Relaxed structures from a DFT study of gaseous Ir(CO); name: carbonyliridium

They can include metastable forms and fragments. An ion may have rearranged or come apart. Learned potentials proposed many of the starting structures.

The neutral form of Ir(CO) (1 C, 1 Ir and 1 O atoms, doublet), relaxed in ωB97X-D3(BJ):
3
pbc="F F F"
Ir 0.922 1.242 0.252
C -0.123 -0.166 -0.033
O -0.799 -1.076 -0.218

The cation of Ir(CO) (1 C, 1 Ir and 1 O atoms, charge +1, triplet), relaxed in ωB97X-D3(BJ):
3
pbc="F F F"
Ir 0.92 1.304 0.273
C -0.141 -0.2 -0.042
O -0.779 -1.104 -0.231

The anion of Ir(CO) (1 C, 1 Ir and 1 O atoms, charge -1, singlet), relaxed in ωB97X-D3(BJ):
3
pbc="F F F"
Ir 0.823 1.284 0.209
C -0.095 -0.148 -0.025
O -0.728 -1.136 -0.184
